Relaxed surfaces of Ta2PbC (P63/mmc)

Miller indices refer to the conventional cell with roughly a = 3.2 Å, c = 14.4 Å. A slab's termination, or an adsorbate's site, needn't be the most stable one. Unless it was free, the lattice is the bulk crystal's, which may come from another functional.

A (0001) slab (2 C, 2 Pb and 4 Ta atoms), relaxed in r2SCAN with the first 3 atoms held:
8
Lattice="3.3455 0 0 -1.6727 2.8973 0 0 0 26.1489" pbc="T T F"
Pb 1.673 0.966 11.897
Ta 0 1.932 14.252
C 0 0 15.298
Ta 1.673 0.966 7.441
C 0 0 8.482
Ta 0 1.932 9.542
Ta 1.673 0.966 16.362
Pb 0 1.932 18.935

A (0001) slab (8 C, 8 Pb and 16 Ta atoms), relaxed in r2SCAN:
32
Lattice="3.3455 0 0 0 11.589 0 0 0 28.5036" pbc="T T F"
Pb 1.673 1.075 7.242
Pb 0 9.616 7.267
Ta 0 1.938 9.778
Ta 1.673 4.822 9.79
Ta 0 7.704 9.803
Ta 1.673 10.616 9.811
C 1.673 2.895 10.844
C 0 0.032 10.852
C 0 5.761 10.85
C 1.673 8.681 10.851
Ta 1.673 0.976 11.914
Ta 0 3.846 11.899
Ta 1.673 6.743 11.898
Ta 0 9.665 11.912
Pb 0 7.722 14.242
Pb 1.673 10.619 14.249
Pb 0 1.927 14.262
Pb 1.673 4.824 14.254
Ta 1.673 0.948 16.606
Ta 0 3.871 16.591
Ta 1.673 6.771 16.59
Ta 0 9.64 16.604
C 1.673 2.887 17.653
C 0 5.827 17.651
C 1.673 8.689 17.659
C 0 11.555 17.653
Ta 0 1.91 18.701
Ta 1.673 4.821 18.692
Ta 0 7.732 18.726
Ta 1.673 10.616 18.713
Pb 0 3.822 21.236
Pb 1.673 6.87 21.262
